Relaxed structures from a DFT study of an adatom of Cu on free-standing monolayer 2H-MoSe2

They can include metastable forms and reference structures, such as a clean host or a free molecule. Learned potentials proposed many of the starting structures, and made any amorphous part.

A slab (CuMo36Se72, charge -1), relaxed in r2SCAN+rVV10:
109
Lattice="19.822 0 0 -9.911 17.1663 0 0 0 19" pbc="T T F"
Se 6.605 1.905 7.043
Se 9.912 1.905 7.038
Se 13.218 1.906 7.042
Se 4.952 4.771 7.044
Se 8.259 4.769 7.038
Se 11.565 4.769 7.039
Se 14.872 4.771 7.045
Se 6.604 7.632 7.045
Se 9.912 7.632 7.044
Se 13.22 7.632 7.046
Se -1.651 16.206 7.045
Se 1.653 16.207 7.044
Se 0.001 1.882 7.088
Se 3.302 1.906 7.051
Se 16.523 1.906 7.05
Se -1.646 4.758 7.061
Se 1.647 4.758 7.061
Se -3.301 7.631 7.055
Se 0 7.628 7.057
Se 3.301 7.631 7.053
Se -4.961 10.5 7.064
Se -1.652 10.491 7.058
Se 1.653 10.49 7.057
Se 4.962 10.5 7.062
Se 8.259 10.493 7.05
Se 11.565 10.493 7.052
Se 0.001 13.348 7.054
Se -6.629 13.364 7.091
Se -3.315 13.351 7.063
Se 3.316 13.351 7.061
Se 6.63 13.364 7.088
Se 9.912 13.373 7.1
Se -8.277 16.201 7.097
Se -4.957 16.209 7.051
Se 4.96 16.21 7.05
Se 8.279 16.201 7.096
Mo 3.317 0.006 8.698
Mo 6.613 -0.001 8.702
Mo 9.912 -0.001 8.699
Mo 13.21 -0.001 8.7
Mo 16.509 0.006 8.697
Mo 1.66 2.854 8.724
Mo 4.958 2.866 8.701
Mo 8.261 2.861 8.695
Mo 11.563 2.861 8.695
Mo 14.866 2.865 8.701
Mo 18.164 2.854 8.724
Mo -3.303 5.722 8.709
Mo 0.001 5.724 8.716
Mo 3.305 5.722 8.708
Mo 6.608 5.722 8.699
Mo 9.912 5.72 8.696
Mo 13.216 5.722 8.7
Mo -4.954 8.583 8.71
Mo -1.65 8.583 8.714
Mo 1.651 8.583 8.713
Mo 4.956 8.582 8.708
Mo 8.256 8.579 8.702
Mo 11.567 8.579 8.703
Mo -3.301 11.443 8.719
Mo 0.001 11.443 8.714
Mo 3.302 11.442 8.716
Mo 6.618 11.441 8.723
Mo 9.912 11.429 8.698
Mo 13.205 11.441 8.726
Mo -4.957 14.314 8.726
Mo -1.651 14.304 8.709
Mo 1.653 14.305 8.708
Mo 4.958 14.315 8.723
Mo 8.27 14.313 8.78
Mo 11.553 14.312 8.782
Mo 9.911 17.154 8.779
Se 0.001 1.926 10.4
Se 3.321 1.908 10.373
Se 6.613 1.91 10.353
Se 9.912 1.91 10.354
Se 13.211 1.91 10.353
Se 16.504 1.908 10.373
Se -1.655 4.769 10.371
Se 1.657 4.769 10.371
Se 4.96 4.769 10.361
Se 8.263 4.766 10.354
Se 11.561 4.766 10.354
Se 14.864 4.768 10.361
Se -3.305 7.628 10.367
Se 0.001 7.632 10.373
Se 3.306 7.628 10.365
Se 6.609 7.625 10.361
Se 9.912 7.623 10.354
Se 13.214 7.625 10.362
Se -4.956 10.486 10.373
Se -1.648 10.489 10.375
Se 1.65 10.489 10.373
Se 4.957 10.487 10.37
Se 8.266 10.476 10.374
Se 11.556 10.476 10.375
Se -6.59 13.342 10.402
Se 6.591 13.342 10.4
Se -3.3 13.355 10.373
Se 0.002 13.353 10.366
Se 3.302 13.354 10.37
Se -4.945 16.225 10.374
Se -1.648 16.216 10.361
Se 1.651 16.215 10.361
Se 4.947 16.225 10.372
Se 9.911 13.345 10.473
Se -8.251 16.218 10.471
Se 8.254 16.216 10.472
Cu 9.913 15.263 11.962

A slab (CuMo36Se72, charge -1), relaxed in r2SCAN+rVV10:
109
Lattice="19.822 0 0 -9.911 17.1663 0 0 0 19" pbc="T T F"
Se 3.3 1.905 7.135
Se 6.604 1.907 7.119
Se 9.911 1.905 7.113
Se 13.218 1.907 7.119
Se 16.522 1.904 7.135
Se -1.649 4.752 7.136
Se 1.649 4.752 7.136
Se 4.954 4.765 7.119
Se 8.258 4.768 7.112
Se 11.564 4.767 7.112
Se 14.869 4.764 7.119
Se -3.301 7.627 7.119
Se 0 7.623 7.121
Se 3.302 7.627 7.119
Se 6.606 7.63 7.114
Se 9.911 7.63 7.112
Se 13.216 7.63 7.114
Se -4.956 10.492 7.119
Se -1.652 10.49 7.119
Se 1.652 10.49 7.119
Se 4.956 10.493 7.119
Se 8.261 10.493 7.119
Se 11.561 10.493 7.119
Se -6.62 13.361 7.136
Se -3.308 13.354 7.121
Se 0 13.351 7.119
Se 3.309 13.354 7.121
Se 6.62 13.362 7.136
Se 9.911 13.355 7.135
Se -4.971 16.217 7.136
Se -1.654 16.211 7.119
Se 1.654 16.211 7.119
Se 4.971 16.218 7.136
Se 0 1.885 7.155
Se -8.278 16.223 7.156
Se 8.278 16.223 7.154
Mo -0.001 -0.001 8.833
Mo 3.298 0.014 8.799
Mo 6.611 0.002 8.778
Mo 9.911 0 8.773
Mo 13.211 0.002 8.779
Mo 16.526 0.013 8.799
Mo 1.661 2.847 8.799
Mo 18.161 2.848 8.799
Mo 4.961 2.864 8.78
Mo 8.261 2.862 8.771
Mo 11.561 2.862 8.771
Mo 14.86 2.864 8.78
Mo 0 5.723 8.787
Mo 3.308 5.723 8.779
Mo 6.61 5.723 8.771
Mo 9.911 5.722 8.768
Mo 13.213 5.723 8.771
Mo 16.515 5.723 8.779
Mo -4.956 8.582 8.773
Mo -1.65 8.583 8.777
Mo 1.65 8.583 8.777
Mo 4.956 8.582 8.773
Mo 8.259 8.58 8.771
Mo 11.563 8.58 8.771
Mo -3.302 11.445 8.776
Mo 0 11.443 8.775
Mo 3.302 11.445 8.777
Mo 6.608 11.439 8.779
Mo 9.911 11.437 8.78
Mo 13.215 11.44 8.779
Mo -4.954 14.304 8.787
Mo -1.652 14.302 8.776
Mo 1.652 14.302 8.777
Mo 4.954 14.304 8.787
Mo 8.275 14.304 8.799
Mo 11.547 14.302 8.799
Se 6.614 1.911 10.434
Se 9.911 1.909 10.43
Se 13.208 1.911 10.434
Se -1.656 4.776 10.442
Se 1.656 4.776 10.442
Se 4.962 4.771 10.434
Se 8.262 4.769 10.427
Se 11.56 4.769 10.427
Se 14.86 4.771 10.434
Se -3.304 7.631 10.432
Se 0 7.633 10.439
Se 3.304 7.631 10.432
Se 6.609 7.628 10.43
Se 9.911 7.626 10.427
Se 13.213 7.628 10.43
Se -4.954 10.488 10.432
Se -1.65 10.491 10.434
Se 1.65 10.491 10.434
Se 4.954 10.488 10.432
Se 8.26 10.482 10.434
Se 11.563 10.483 10.434
Se -6.602 13.343 10.442
Se -3.3 13.349 10.439
Se 0 13.349 10.434
Se 3.3 13.349 10.439
Se 6.603 13.343 10.442
Se -4.946 16.212 10.442
Se -1.649 16.211 10.432
Se 1.649 16.211 10.432
Se 4.946 16.212 10.442
Se 0 1.941 10.53
Se 3.322 1.917 10.468
Se 16.5 1.917 10.469
Se 9.911 13.33 10.469
Se -8.229 16.195 10.529
Se 8.23 16.195 10.531
Cu 0.001 -0.001 11.888

A slab (CuMo36Se72, charge -1, net moment 2 μB), relaxed in r2SCAN+rVV10:
109
Lattice="19.822 0 0 -9.911 17.1663 0 0 0 19" pbc="T T F"
Se 0 1.889 7.141
Se 3.302 1.91 7.112
Se 6.606 1.905 7.102
Se 9.911 1.906 7.097
Se 13.215 1.907 7.102
Se 16.518 1.909 7.112
Se -1.649 4.761 7.117
Se 1.649 4.76 7.117
Se 4.953 4.77 7.103
Se 8.258 4.769 7.097
Se 11.564 4.768 7.097
Se 14.87 4.771 7.103
Se -3.302 7.63 7.109
Se 0 7.628 7.112
Se 3.301 7.631 7.108
Se 6.604 7.63 7.103
Se 9.912 7.631 7.102
Se 13.218 7.631 7.103
Se -4.959 10.497 7.117
Se -1.653 10.491 7.112
Se 1.653 10.491 7.112
Se 4.961 10.497 7.117
Se 8.256 10.491 7.112
Se 11.566 10.49 7.113
Se 0.001 13.35 7.109
Se -6.624 13.361 7.142
Se -3.311 13.351 7.117
Se 3.312 13.353 7.117
Se 6.624 13.361 7.141
Se -4.953 16.21 7.113
Se -1.651 16.209 7.103
Se 1.651 16.208 7.103
Se 4.954 16.212 7.112
Se 9.912 13.36 7.16
Se -8.266 16.208 7.16
Se 8.265 16.209 7.16
Mo 0 0.001 8.822
Mo 3.328 0.014 8.767
Mo 6.615 0 8.761
Mo 9.912 0.001 8.756
Mo 13.207 0.001 8.76
Mo 16.493 0.015 8.768
Mo 1.655 2.859 8.78
Mo 4.96 2.866 8.76
Mo 8.261 2.861 8.752
Mo 11.561 2.862 8.753
Mo 14.862 2.867 8.76
Mo 18.164 2.858 8.78
Mo -3.304 5.723 8.764
Mo 0.001 5.723 8.77
Mo 3.304 5.723 8.763
Mo 6.608 5.722 8.755
Mo 9.911 5.72 8.752
Mo 13.214 5.721 8.756
Mo -4.955 8.582 8.764
Mo -1.651 8.583 8.766
Mo 1.651 8.583 8.765
Mo 4.955 8.582 8.763
Mo 8.257 8.577 8.76
Mo 11.566 8.576 8.761
Mo -3.302 11.443 8.77
Mo 0 11.443 8.766
Mo 3.303 11.443 8.77
Mo 6.611 11.442 8.78
Mo 9.911 11.416 8.767
Mo 13.213 11.442 8.781
Mo -8.257 14.304 8.823
Mo -4.955 14.307 8.781
Mo -1.651 14.306 8.764
Mo 1.651 14.305 8.764
Mo 4.955 14.312 8.78
Mo 8.258 14.305 8.822
Se 3.321 1.921 10.428
Se 6.615 1.911 10.411
Se 9.911 1.91 10.409
Se 13.206 1.912 10.411
Se 16.5 1.92 10.429
Se -1.656 4.774 10.424
Se 1.656 4.773 10.425
Se 4.961 4.772 10.415
Se 8.261 4.767 10.408
Se 11.561 4.767 10.409
Se 14.862 4.773 10.416
Se -3.304 7.628 10.419
Se 0.001 7.632 10.422
Se 3.304 7.629 10.419
Se 6.607 7.623 10.415
Se 9.912 7.621 10.411
Se 13.215 7.623 10.416
Se -4.951 10.484 10.425
Se -1.65 10.489 10.423
Se 1.65 10.489 10.422
Se 4.953 10.484 10.425
Se 8.256 10.469 10.428
Se 11.566 10.468 10.428
Se -3.296 13.351 10.426
Se 0.001 13.352 10.419
Se 3.297 13.352 10.424
Se -4.934 16.221 10.428
Se -1.646 16.215 10.416
Se 1.646 16.214 10.416
Se 4.935 16.222 10.429
Se 0 1.927 10.45
Se -6.59 13.341 10.452
Se 6.59 13.341 10.45
Se 9.912 13.317 10.49
Se -8.229 16.229 10.49
Se 8.228 16.231 10.488
Cu 9.909 15.26 11.903

A slab (CuMo36Se72, charge -1), relaxed in HSE06:
109
Lattice="19.6876 0 0 -9.8438 17.05 0 0 0 19" pbc="T T F"
Se 0 1.876 7.046
Se 3.281 1.894 7.034
Se 6.56 1.893 7.025
Se 9.844 1.892 7.021
Se 13.128 1.893 7.025
Se 16.407 1.894 7.034
Se -1.638 4.721 7.039
Se 1.638 4.721 7.039
Se 4.92 4.734 7.025
Se 8.202 4.735 7.019
Se 11.485 4.735 7.019
Se 14.768 4.734 7.025
Se -3.279 7.576 7.026
Se 0 7.573 7.027
Se 3.279 7.576 7.026
Se 6.561 7.579 7.021
Se 9.844 7.578 7.019
Se 13.127 7.579 7.021
Se -4.922 10.422 7.026
Se -1.641 10.419 7.026
Se 1.641 10.419 7.026
Se 4.922 10.422 7.026
Se 8.204 10.422 7.025
Se 11.484 10.422 7.025
Se -6.574 13.271 7.039
Se -3.285 13.263 7.027
Se 0 13.261 7.027
Se 3.285 13.263 7.027
Se 6.574 13.271 7.039
Se 9.844 13.262 7.033
Se -8.219 16.111 7.047
Se -4.936 16.108 7.039
Se -1.643 16.101 7.026
Se 1.643 16.101 7.026
Se 4.936 16.108 7.039
Se 8.219 16.111 7.046
Mo -0.001 0 8.715
Mo 3.275 0.018 8.69
Mo 6.565 0.001 8.677
Mo 9.844 0 8.673
Mo 13.123 0.001 8.677
Mo 16.413 0.018 8.69
Mo 1.653 2.826 8.689
Mo 4.927 2.845 8.676
Mo 8.205 2.842 8.671
Mo 11.483 2.842 8.67
Mo 14.76 2.845 8.676
Mo 18.034 2.827 8.689
Mo -3.284 5.684 8.676
Mo 0 5.685 8.684
Mo 3.284 5.684 8.677
Mo 6.564 5.685 8.671
Mo 9.844 5.683 8.668
Mo 13.124 5.685 8.67
Mo -4.922 8.525 8.673
Mo -1.639 8.525 8.676
Mo 1.639 8.525 8.676
Mo 4.922 8.525 8.673
Mo 8.203 8.523 8.67
Mo 11.485 8.523 8.67
Mo -6.563 11.364 8.676
Mo -3.28 11.368 8.676
Mo 0 11.366 8.675
Mo 3.28 11.368 8.676
Mo 6.563 11.364 8.677
Mo 9.844 11.36 8.676
Mo -4.92 14.207 8.684
Mo -1.641 14.206 8.676
Mo 1.641 14.206 8.676
Mo 4.92 14.207 8.684
Mo 8.222 14.205 8.689
Mo 11.466 14.204 8.689
Se 6.567 1.897 10.325
Se 9.844 1.895 10.322
Se 13.121 1.898 10.324
Se -1.643 4.737 10.329
Se 1.643 4.737 10.329
Se 4.927 4.738 10.325
Se 8.205 4.737 10.319
Se 11.483 4.737 10.319
Se 14.761 4.738 10.324
Se -3.282 7.578 10.324
Se 0 7.58 10.33
Se 3.282 7.578 10.324
Se 6.564 7.577 10.322
Se 9.844 7.575 10.319
Se 13.124 7.577 10.321
Se -4.922 10.419 10.324
Se -1.64 10.42 10.325
Se 1.64 10.42 10.326
Se 4.922 10.419 10.324
Se 8.204 10.414 10.324
Se 11.484 10.414 10.324
Se -6.563 13.258 10.329
Se -3.279 13.26 10.33
Se 0 13.26 10.326
Se 3.279 13.26 10.33
Se 6.563 13.258 10.329
Se -4.92 16.104 10.329
Se -1.64 16.102 10.324
Se 1.64 16.103 10.324
Se 4.92 16.104 10.329
Se -0.001 1.903 10.402
Se 3.299 1.905 10.354
Se 16.388 1.905 10.354
Se 9.844 13.24 10.354
Se -8.196 16.097 10.401
Se 8.196 16.098 10.402
Cu 0.003 0.002 11.981

A slab (CuMo36Se72, charge -2, net moment 1 μB), relaxed in r2SCAN+rVV10:
109
Lattice="19.822 0 0 -9.911 17.1663 0 0 0 19" pbc="T T F"
Se 3.3 1.905 7.044
Se 6.603 1.905 7.036
Se 9.911 1.904 7.03
Se 13.219 1.905 7.036
Se 16.522 1.905 7.044
Se 4.95 4.77 7.038
Se 8.258 4.77 7.03
Se 11.565 4.77 7.03
Se 14.872 4.77 7.038
Se -3.301 7.631 7.048
Se 3.302 7.631 7.048
Se 6.602 7.633 7.038
Se 9.911 7.633 7.035
Se 13.22 7.633 7.038
Se 8.259 10.496 7.046
Se 11.563 10.496 7.046
Se 0 13.348 7.048
Se -4.96 16.21 7.045
Se -1.652 16.207 7.037
Se 1.653 16.207 7.037
Se 4.961 16.21 7.045
Se 0 1.877 7.087
Se -1.645 4.756 7.056
Se 1.646 4.756 7.056
Se 0 7.626 7.051
Se -4.963 10.501 7.056
Se -1.653 10.491 7.051
Se 1.653 10.491 7.051
Se 4.963 10.501 7.056
Se -6.632 13.366 7.085
Se -3.318 13.353 7.057
Se 3.318 13.353 7.057
Se 6.632 13.366 7.086
Se 9.911 13.374 7.094
Se -8.279 16.201 7.094
Se 8.28 16.201 7.094
Mo 3.314 0.007 8.691
Mo 9.911 0 8.689
Mo 16.509 0.007 8.691
Mo 1.662 2.852 8.717
Mo 4.956 2.865 8.692
Mo 8.261 2.862 8.684
Mo 11.561 2.862 8.684
Mo 14.866 2.865 8.692
Mo 18.161 2.852 8.717
Mo -3.303 5.72 8.7
Mo 0 5.722 8.709
Mo 3.303 5.72 8.7
Mo 6.608 5.722 8.689
Mo 9.911 5.72 8.684
Mo 13.214 5.722 8.689
Mo -4.956 8.584 8.7
Mo -1.65 8.584 8.705
Mo 1.65 8.584 8.705
Mo 4.957 8.584 8.7
Mo 8.256 8.58 8.692
Mo 11.566 8.58 8.692
Mo -3.303 11.442 8.708
Mo 0 11.442 8.705
Mo 3.303 11.442 8.709
Mo 6.618 11.442 8.718
Mo 9.911 11.432 8.692
Mo 13.205 11.442 8.717
Mo -4.959 14.317 8.717
Mo -1.652 14.307 8.699
Mo 1.653 14.307 8.7
Mo 4.96 14.317 8.718
Mo -3.3 17.164 8.692
Mo 3.3 17.164 8.692
Mo 8.273 14.313 8.776
Mo 11.55 14.313 8.775
Mo 9.911 17.149 8.776
Se 6.612 1.91 10.34
Se 9.911 1.91 10.34
Se 13.21 1.91 10.34
Se 4.96 4.768 10.349
Se 8.263 4.767 10.34
Se 11.559 4.767 10.34
Se 14.862 4.768 10.349
Se 6.609 7.625 10.349
Se 9.911 7.622 10.341
Se 13.213 7.625 10.349
Se -1.648 16.217 10.349
Se 1.648 16.217 10.349
Se 0 1.925 10.392
Se 3.322 1.909 10.364
Se 16.5 1.909 10.365
Se -1.655 4.768 10.361
Se 1.656 4.768 10.361
Se -3.306 7.628 10.354
Se 0 7.63 10.362
Se 3.306 7.628 10.354
Se -4.957 10.486 10.361
Se -1.649 10.489 10.362
Se 1.649 10.489 10.362
Se 4.957 10.486 10.361
Se 8.267 10.475 10.364
Se 11.556 10.475 10.364
Se -6.591 13.343 10.393
Se 6.591 13.343 10.393
Se -3.302 13.355 10.36
Se 0 13.353 10.354
Se 3.302 13.355 10.36
Se -4.946 16.226 10.364
Se 4.946 16.226 10.364
Se 9.912 13.34 10.463
Se -8.249 16.218 10.463
Se 8.25 16.218 10.464
Cu 9.912 15.258 11.97

A slab (CuMo36Se72, charge -2, net moment 3 μB), relaxed in r2SCAN+rVV10:
109
Lattice="19.822 0 0 -9.911 17.1663 0 0 0 19" pbc="T T F"
Se 0 1.888 7.144
Se 3.303 1.909 7.113
Se 6.607 1.906 7.101
Se 9.912 1.905 7.096
Se 13.217 1.906 7.102
Se 16.521 1.909 7.114
Se -1.648 4.761 7.118
Se 1.649 4.761 7.118
Se 4.953 4.77 7.103
Se 8.259 4.769 7.096
Se 11.565 4.769 7.096
Se 14.87 4.77 7.104
Se -3.301 7.63 7.109
Se 0.001 7.627 7.112
Se 3.302 7.63 7.109
Se 6.604 7.631 7.103
Se 9.912 7.631 7.102
Se 13.219 7.631 7.104
Se -4.959 10.497 7.118
Se -1.652 10.491 7.112
Se 1.654 10.491 7.112
Se 4.961 10.497 7.118
Se 8.257 10.49 7.114
Se 11.567 10.49 7.114
Se 0.001 13.348 7.109
Se -6.623 13.36 7.144
Se -3.311 13.352 7.118
Se 3.312 13.352 7.118
Se 6.625 13.361 7.144
Se -4.953 16.209 7.113
Se -1.651 16.208 7.103
Se 1.652 16.208 7.103
Se 4.955 16.209 7.114
Se 9.912 13.358 7.164
Se -8.265 16.209 7.164
Se 8.266 16.208 7.164
Mo 8.261 2.861 8.749
Mo 11.562 2.861 8.75
Mo 9.912 5.72 8.75
Mo 0.001 0.003 8.823
Mo 3.332 0.015 8.767
Mo 6.615 0.001 8.758
Mo 9.912 0 8.753
Mo 13.208 0 8.759
Mo 16.491 0.015 8.767
Mo 1.656 2.859 8.779
Mo 4.961 2.866 8.758
Mo 14.863 2.866 8.759
Mo 18.167 2.859 8.779
Mo -3.303 5.723 8.762
Mo 0.001 5.724 8.768
Mo 3.305 5.723 8.762
Mo 6.609 5.721 8.753
Mo 13.215 5.721 8.753
Mo -4.954 8.582 8.762
Mo -1.65 8.583 8.764
Mo 1.652 8.583 8.764
Mo 4.955 8.582 8.762
Mo 8.257 8.576 8.759
Mo 11.566 8.576 8.759
Mo -3.301 11.443 8.768
Mo 0.001 11.443 8.764
Mo 3.302 11.443 8.768
Mo 6.611 11.441 8.779
Mo 9.911 11.412 8.767
Mo 13.212 11.441 8.779
Mo -8.255 14.303 8.823
Mo -4.954 14.309 8.779
Mo -1.65 14.304 8.762
Mo 1.651 14.304 8.762
Mo 4.956 14.308 8.779
Mo 8.256 14.303 8.823
Se 0.001 1.927 10.449
Se 3.323 1.922 10.425
Se 6.616 1.911 10.407
Se 9.911 1.909 10.403
Se 13.207 1.911 10.407
Se 16.501 1.921 10.425
Se -1.655 4.775 10.421
Se 1.656 4.774 10.421
Se 4.962 4.772 10.411
Se 8.262 4.766 10.403
Se 11.561 4.767 10.404
Se 14.862 4.772 10.411
Se -3.303 7.629 10.415
Se 0.001 7.632 10.419
Se 3.305 7.629 10.415
Se 6.607 7.622 10.411
Se 9.912 7.62 10.407
Se 13.216 7.622 10.411
Se -4.951 10.484 10.421
Se -1.649 10.489 10.419
Se 1.65 10.489 10.419
Se 4.952 10.484 10.421
Se 8.256 10.467 10.425
Se 11.567 10.467 10.425
Se -6.589 13.341 10.449
Se 6.59 13.341 10.449
Se -3.296 13.351 10.421
Se 0.001 13.351 10.415
Se 3.297 13.351 10.421
Se -4.933 16.221 10.425
Se -1.645 16.215 10.411
Se 1.646 16.215 10.411
Se 4.934 16.22 10.425
Se 9.912 13.313 10.484
Se -8.225 16.231 10.484
Se 8.226 16.231 10.484
Cu 9.913 15.26 11.904

A slab (CuMo36Se72, charge -2, net moment 1 μB), relaxed in r2SCAN+rVV10:
109
Lattice="19.822 0 0 -9.911 17.1663 0 0 0 19" pbc="T T F"
Se 3.299 1.903 7.13
Se 6.604 1.906 7.111
Se 9.911 1.904 7.106
Se 13.221 1.905 7.111
Se 16.525 1.902 7.13
Se -1.647 4.748 7.129
Se 1.651 4.748 7.128
Se 4.953 4.763 7.111
Se 8.26 4.765 7.104
Se 11.565 4.767 7.104
Se 14.869 4.763 7.111
Se -3.3 7.625 7.111
Se 0 7.62 7.114
Se 3.303 7.624 7.111
Se 6.607 7.629 7.106
Se 9.911 7.629 7.104
Se 13.217 7.628 7.106
Se -4.957 10.492 7.111
Se -1.651 10.488 7.111
Se 1.654 10.489 7.111
Se 4.958 10.492 7.111
Se 8.262 10.492 7.111
Se 11.562 10.494 7.111
Se -6.621 13.361 7.128
Se -3.309 13.354 7.114
Se 0 13.351 7.111
Se 3.312 13.353 7.114
Se 6.623 13.362 7.129
Se 9.912 13.356 7.13
Se -4.972 16.217 7.129
Se -1.654 16.21 7.111
Se 1.657 16.211 7.112
Se 4.974 16.218 7.128
Se 0 1.88 7.15
Se -8.279 16.224 7.151
Se 8.283 16.223 7.15
Mo 0.001 -0.002 8.832
Mo 3.297 0.011 8.792
Mo 6.611 0.002 8.769
Mo 9.912 -0.001 8.763
Mo 13.214 0.002 8.769
Mo 16.529 0.009 8.792
Mo 1.658 2.845 8.792
Mo 18.165 2.846 8.791
Mo 4.963 2.862 8.77
Mo 8.261 2.86 8.761
Mo 11.563 2.86 8.761
Mo 14.862 2.864 8.77
Mo 0.003 5.718 8.778
Mo 3.308 5.72 8.769
Mo 6.61 5.721 8.761
Mo 9.912 5.72 8.757
Mo 13.215 5.721 8.76
Mo 16.515 5.721 8.769
Mo -4.955 8.581 8.762
Mo -1.65 8.581 8.766
Mo 1.652 8.581 8.766
Mo 4.957 8.581 8.763
Mo 8.26 8.58 8.76
Mo 11.564 8.58 8.761
Mo -3.302 11.444 8.766
Mo 0.001 11.443 8.765
Mo 3.305 11.444 8.766
Mo 6.61 11.438 8.769
Mo 9.911 11.435 8.77
Mo 13.214 11.44 8.769
Mo -4.957 14.303 8.778
Mo -1.652 14.303 8.766
Mo 1.654 14.303 8.766
Mo 4.957 14.306 8.778
Mo 8.275 14.305 8.791
Mo 11.549 14.306 8.792
Se 6.615 1.911 10.423
Se 9.911 1.908 10.417
Se 13.21 1.91 10.422
Se -1.655 4.775 10.431
Se 1.658 4.775 10.433
Se 4.963 4.769 10.422
Se 8.263 4.768 10.414
Se 11.562 4.769 10.414
Se 14.86 4.77 10.422
Se -3.304 7.63 10.42
Se 0 7.631 10.426
Se 3.306 7.629 10.419
Se 6.61 7.627 10.417
Se 9.911 7.625 10.414
Se 13.214 7.626 10.417
Se -4.954 10.487 10.42
Se -1.649 10.488 10.42
Se 1.653 10.49 10.42
Se 4.955 10.487 10.42
Se 8.261 10.481 10.422
Se 11.563 10.482 10.422
Se -6.602 13.341 10.433
Se -3.3 13.349 10.426
Se 0 13.349 10.42
Se 3.303 13.348 10.426
Se 6.604 13.342 10.431
Se -4.945 16.211 10.432
Se -1.648 16.211 10.42
Se 1.651 16.212 10.419
Se 4.947 16.211 10.433
Se 0 1.94 10.523
Se 3.323 1.916 10.457
Se 16.501 1.916 10.457
Se 9.911 13.329 10.457
Se -8.227 16.194 10.522
Se 8.231 16.193 10.522
Cu -9.91 17.164 11.896

A slab (CuMo36Se72, charge -1, net moment 2 μB), relaxed in HSE06:
109
Lattice="19.6876 0 0 -9.8438 17.05 0 0 0 19" pbc="T T F"
Se 9.844 1.893 7.146
Se 8.204 4.736 7.147
Se 11.484 4.736 7.147
Se 6.562 7.578 7.146
Se 9.844 7.577 7.147
Se 13.126 7.578 7.146
Se -1.64 10.419 7.149
Se 1.641 10.419 7.149
Se 0 13.261 7.149
Se 0 1.878 7.217
Se 3.284 1.896 7.171
Se 6.56 1.896 7.155
Se 13.127 1.896 7.155
Se 16.404 1.896 7.171
Se -1.64 4.727 7.169
Se 1.641 4.727 7.169
Se 4.922 4.733 7.155
Se 14.766 4.733 7.155
Se -3.281 7.577 7.15
Se 0 7.57 7.154
Se 3.281 7.577 7.15
Se -4.922 10.42 7.15
Se 4.923 10.42 7.15
Se 8.206 10.42 7.155
Se 11.482 10.421 7.155
Se -6.57 13.266 7.169
Se -3.287 13.265 7.154
Se 3.288 13.265 7.154
Se 6.571 13.266 7.169
Se 9.844 13.258 7.171
Se -8.218 16.111 7.217
Se -4.93 16.107 7.169
Se -1.641 16.103 7.15
Se 1.641 16.103 7.15
Se 4.93 16.107 7.169
Se 8.218 16.111 7.217
Mo 3.303 0.025 8.831
Mo 6.569 0.001 8.804
Mo 9.844 0.002 8.796
Mo 13.118 0.001 8.804
Mo 16.385 0.025 8.831
Mo 1.673 2.847 8.831
Mo 4.928 2.845 8.811
Mo 8.208 2.842 8.796
Mo 11.48 2.842 8.796
Mo 14.76 2.845 8.811
Mo 18.015 2.847 8.831
Mo -3.285 5.689 8.804
Mo 0 5.685 8.813
Mo 3.286 5.689 8.804
Mo 6.565 5.687 8.796
Mo 9.844 5.683 8.793
Mo 13.123 5.687 8.796
Mo -4.923 8.524 8.796
Mo -1.639 8.525 8.798
Mo 1.639 8.525 8.798
Mo 4.924 8.524 8.796
Mo 8.202 8.521 8.796
Mo 11.486 8.521 8.796
Mo -6.56 11.36 8.804
Mo -3.28 11.368 8.798
Mo 0 11.367 8.796
Mo 3.28 11.368 8.798
Mo 6.56 11.36 8.804
Mo 9.844 11.359 8.811
Mo -4.92 14.207 8.813
Mo -1.641 14.207 8.798
Mo 1.641 14.207 8.798
Mo 4.92 14.207 8.813
Mo 8.215 14.177 8.831
Mo 11.473 14.177 8.831
Mo 0 0 8.88
Se 9.844 1.894 10.444
Se 8.207 4.738 10.442
Se 11.481 4.738 10.442
Se -3.284 7.585 10.446
Se 3.284 7.585 10.446
Se 6.562 7.578 10.444
Se 9.844 7.574 10.442
Se 13.126 7.578 10.444
Se -4.917 10.413 10.446
Se -1.638 10.421 10.444
Se 1.639 10.42 10.444
Se 4.917 10.413 10.446
Se 0 13.259 10.444
Se -1.633 16.101 10.446
Se 1.633 16.101 10.446
Se 3.311 1.912 10.484
Se 6.576 1.898 10.45
Se 13.112 1.898 10.45
Se 16.376 1.912 10.484
Se 0 1.973 10.515
Se 4.931 4.745 10.45
Se 14.757 4.745 10.45
Se -1.651 4.758 10.462
Se 1.651 4.758 10.462
Se 0 7.585 10.451
Se 8.2 10.406 10.45
Se 11.488 10.407 10.45
Se -6.548 13.241 10.462
Se 6.549 13.241 10.462
Se 9.844 13.226 10.484
Se -3.275 13.257 10.451
Se 3.275 13.257 10.451
Se -8.135 16.063 10.515
Se -4.897 16.101 10.462
Se 4.898 16.101 10.462
Se 8.135 16.063 10.515
Cu 0.001 -0.001 11.854
